Relaxed point defects in ZnBeO2 (Pna21)

Each is one defect in a periodic cell, named by the atoms that it adds and removes. Nearby atoms may have rearranged, and its site needn't be the most stable one. Unless it was free, the lattice is the bulk crystal's, which may come from another functional.

F in place of one O atom (Be32FO63Zn32, charge +1), loosely relaxed in r2SCAN:
128
Lattice="0 5.966 -9.5643 0 -5.966 -9.5643 -10.0901 5.966 0" pbc="T T T"
F -9.841 6.524 -17.487
O -7.02 5.05 -17.184
Zn -5.506 2.247 -16.755
Be -0.411 -0.863 -16.676
Zn -2.994 0.726 -16.744
Be -7.927 3.725 -16.736
O -0.258 -0.574 -15.109
O -2.774 3.547 -15.108
O -7.829 3.557 -15.102
O -5.31 5.391 -15.107
O -3.078 0.914 -14.78
O -5.602 2.067 -14.784
O -0.55 2.067 -14.783
O -8.126 6.873 -14.783
Be -7.208 2.235 -14.35
Zn -4.59 3.716 -14.363
Zn -2.08 -0.735 -14.348
Be -4.691 0.744 -14.346
Be -2.177 2.231 -14.335
Zn -9.629 3.706 -14.345
Zn -7.104 5.212 -14.334
Be -9.73 6.709 -14.346
O -4.791 0.567 -12.711
O -7.308 2.416 -12.71
O -2.266 2.405 -12.709
O -9.834 6.532 -12.718
O -4.794 6.534 -12.718
O -1.967 -0.919 -12.388
O -9.534 3.899 -12.381
O -4.487 3.898 -12.392
O -7.013 5.048 -12.38
O -1.965 5.048 -12.387
Zn -0.466 -3.71 -11.989
Be -2.883 -2.241 -11.955
Be -5.399 -0.751 -11.958
Be -0.363 -0.744 -11.955
Zn -8.005 0.737 -11.998
Zn -2.985 0.729 -11.965
Zn -5.493 2.247 -11.975
Zn -0.458 2.238 -11.969
Be -2.881 3.725 -11.959
Be -5.402 5.219 -11.955
Zn -8.026 6.698 -11.965
Be -7.922 3.727 -11.949
O -2.77 -2.419 -10.317
O -5.3 -0.573 -10.32
O -0.26 -0.565 -10.32
O -7.822 3.55 -10.315
O -2.779 3.547 -10.322
O -5.299 5.396 -10.32
O -0.261 5.394 -10.304
O -7.826 9.514 -10.32
O -0.545 -3.908 -9.983
O -8.138 0.91 -9.99
O -3.084 0.914 -9.994
O -5.609 2.064 -9.999
O -0.559 2.066 -9.998
O -8.126 6.881 -9.996
O -3.078 6.88 -10.001
O -5.603 8.032 -10
Be -9.721 0.764 -9.726
Be -2.17 -3.738 -9.571
Zn -4.587 -2.252 -9.59
Zn -7.108 -0.749 -9.6
Zn -2.071 -0.735 -9.584
Be -4.69 0.745 -9.566
Be -7.208 2.24 -9.57
Be -2.167 2.233 -9.564
Zn -9.632 3.736 -9.598
Zn -4.594 3.718 -9.591
Zn -7.109 5.235 -9.581
Zn -2.093 5.221 -9.596
Be -9.731 6.714 -9.565
Be -4.69 6.713 -9.567
Be -7.209 8.199 -9.564
Zn -9.631 9.667 -9.59
O -2.262 -3.57 -7.927
O -4.797 0.571 -7.926
O -7.317 2.408 -7.925
O -2.263 2.413 -7.926
O -9.83 6.543 -7.926
O -4.789 6.54 -7.929
O -7.318 8.38 -7.926
O -4.49 -2.07 -7.614
O -1.962 -0.925 -7.608
O -9.52 3.916 -7.621
O -4.477 3.91 -7.616
O -7.007 5.048 -7.606
O -1.947 5.058 -7.615
O -9.54 9.88 -7.612
Be -2.902 -2.231 -7.177
Be -5.392 -0.755 -7.176
Be -0.357 -0.722 -7.173
Zn -2.978 0.731 -7.194
Zn -0.456 2.235 -7.186
Zn -5.466 2.266 -7.196
Be -7.917 3.739 -7.17
Be -2.881 3.725 -7.175
Be -5.402 5.223 -7.176
Zn -8.018 6.7 -7.188
Zn -0.531 -3.541 -7.114
Zn -7.854 0.753 -7.128
O -0.256 -0.577 -5.534
O -7.83 3.553 -5.536
O -2.776 3.559 -5.54
O -5.298 5.391 -5.539
O -3.082 0.913 -5.222
O -5.608 2.066 -5.228
O -0.556 2.067 -5.215
O -8.125 6.88 -5.214
Zn -2.072 -0.736 -4.798
Be -4.69 0.744 -4.789
Be -7.206 2.244 -4.774
Be -2.169 2.235 -4.788
Zn -9.62 3.733 -4.763
Zn -4.59 3.714 -4.796
Zn -7.106 5.233 -4.8
Be -9.731 6.711 -4.78
O -7.315 2.407 -3.146
O -2.271 2.409 -3.149
O -9.832 6.537 -3.134
O -9.537 3.898 -2.806
O -4.488 3.894 -2.826
O -7.011 5.047 -2.824
Be -0.365 -0.75 -2.394
Zn -2.986 0.732 -2.414
Zn -5.5 2.244 -2.409
Be -7.923 3.724 -2.39
